Relaxed crystal structures

BiIn2Te4 (I4/m), relaxed in r2SCAN+rVV10:
{"group": "I4/m", "cell": {"a": 8.307, "c": 7.254}, "sites": [["Bi", "2a", 0, 0, 0], ["In", "4d", 0, 0.5, 0.25], ["Te", "8h", 0.1948, 0.327, 0]]}

TlBiTe2 (Fd-3m), relaxed in r2SCAN+rVV10:
{"group": "Fd-3m", "origin": 2, "cell": {"a": 13.017}, "sites": [["Bi", "16c", 0, 0, 0], ["Tl", "16d", 0.5, 0.5, 0.5], ["Te", "32e", 0.2429, 0.2429, 0.2429]]}

LiBiTe2 (Fdd2), relaxed in r2SCAN+rVV10:
{"group": "Fdd2", "cell": {"a": 12.378, "b": 8.717, "c": 8.883}, "sites": [["Bi", "8a", 0, 0, 0.015], ["Li", "8a", 0, 0, 0.4977], ["Te", "16b", 0.2524, 0.0042, -0.0153]]}

Pb3Bi3InTe8 (R-3m), relaxed in r2SCAN+rVV10:
{"group": "R-3m", "cell": {"a": 9.173, "c": 21.257}, "sites": [["In", "3b", 0, 0, 0.5], ["Bi", "9e", 0.5, 0, 0], ["Pb", "9d", 0.5, 0, 0.5], ["Te", "6c", 0, 0, 0.2518], ["Te", "18h", 0.4936, 0.5064, 0.2496]]}

Pb3Bi2Te6 (C2/m), relaxed in r2SCAN+rVV10:
{"group": "C2/m", "cell": {"a": 7.826, "b": 13.533, "c": 7.784, "beta": 109.49}, "sites": [["Bi", "4g", 0, 0.1598, 0], ["Pb", "2c", 0, 0, 0.5], ["Pb", "4h", 0, 0.6783, 0.5], ["Te", "4i", 0.2458, 0, 0.2379], ["Te", "8j", 0.2463, 0.3339, 0.2394]]}

Pb3Bi2Te6 (C2/m), relaxed in r2SCANh:
{"group": "C2/m", "cell": {"a": 7.924, "b": 13.635, "c": 7.818, "beta": 109.05}, "sites": [["Bi", "4g", 0, 0.1589, 0], ["Pb", "2c", 0, 0, 0.5], ["Pb", "4h", 0, 0.6778, 0.5], ["Te", "4i", 0.2381, 0, 0.2323], ["Te", "8j", 0.2527, 0.3307, 0.2439]]}

Pb5Bi2Te8 (C2/m), relaxed in r2SCAN+rVV10:
{"group": "C2/m", "cell": {"a": 15.657, "b": 9.038, "c": 9.061, "beta": 125.58}, "sites": [["Bi", "4e", 0.25, 0.25, 0], ["Pb", "4f", 0.25, 0.25, 0.5], ["Pb", "2b", 0, 0.5, 0], ["Pb", "2c", 0, 0, 0.5], ["Pb", "2d", 0, 0.5, 0.5], ["Te", "4i", 0.2434, 0, 0.2371], ["Te", "4i", 0.25, 0, 0.756], ["Te", "8j", 0.997, 0.2457, 0.2428]]}

Pb3Bi2Te6 (Fddd), relaxed in r2SCAN+rVV10:
{"group": "Fddd", "origin": 2, "cell": {"a": 8.94, "b": 12.766, "c": 27.027}, "sites": [["Bi", "16g", 0.125, 0.125, 0.2923], ["Pb", "16g", 0.125, 0.125, 0.4608], ["Pb", "8b", 0.125, 0.125, 0.625], ["Te", "16f", 0.125, 0.3738, 0.125], ["Te", "32h", 0.1141, 0.3706, 0.2921]]}

Bi2Sn3Te6 (C2/m), relaxed in r2SCAN+rVV10:
{"group": "C2/m", "cell": {"a": 7.719, "b": 13.374, "c": 7.668, "beta": 109.73}, "sites": [["Bi", "4g", 0, 0.1588, 0], ["Sn", "2c", 0, 0, 0.5], ["Sn", "4h", 0, 0.681, 0.5], ["Te", "4i", 0.252, 0, 0.2499], ["Te", "8j", 0.2473, 0.3355, 0.2485]]}

Pb3Bi2Te6 (P3112), relaxed in r2SCAN+rVV10:
{"group": "P3_112", "cell": {"a": 7.821, "c": 22.013}, "sites": [["Bi", "3a", 0.5444, 0.4556, "1/3"], ["Bi", "3a", 0.8855, 0.1145, "1/3"], ["Pb", "3b", 0.2152, 0.7848, "5/6"], ["Pb", "3b", 0.5682, 0.4318, "5/6"], ["Pb", "3b", 0.8904, 0.1096, "5/6"], ["Te", "6c", 0.2197, 0.4427, 0.4129], ["Te", "6c", 0.5533, 0.1118, 0.4133], ["Te", "6c", 0.8885, 0.7792, 0.4131]]}

Pb3Bi2Te6 (Cmcm), relaxed in r2SCAN+rVV10:
{"group": "Cmcm", "cell": {"a": 4.49, "b": 14.736, "c": 22.879}, "sites": [["Pb", "4c", 0, 0.3094, 0.25], ["Bi", "8f", 0, 0.5788, 0.13], ["Pb", "8f", 0, 0.8547, 0.0427], ["Te", "8f", 0, 0.2286, 0.1036], ["Te", "4b", 0, 0.5, 0], ["Te", "4c", 0, 0.6654, 0.25], ["Te", "8f", 0, 0.9455, 0.1639]]}

TlSbSe2 (P21/m), relaxed in r2SCAN+rVV10:
{"group": "P2_1/m", "cell": {"a": 9.009, "b": 4.143, "c": 6.233, "beta": 104.87}, "sites": [["Sb", "2e", 0.9094, 0.25, 0.2293], ["Tl", "2e", 0.4207, 0.25, 0.2705], ["Se", "2e", 0.149, 0.75, 0.2001], ["Se", "2e", 0.7061, 0.75, 0.2386]]}
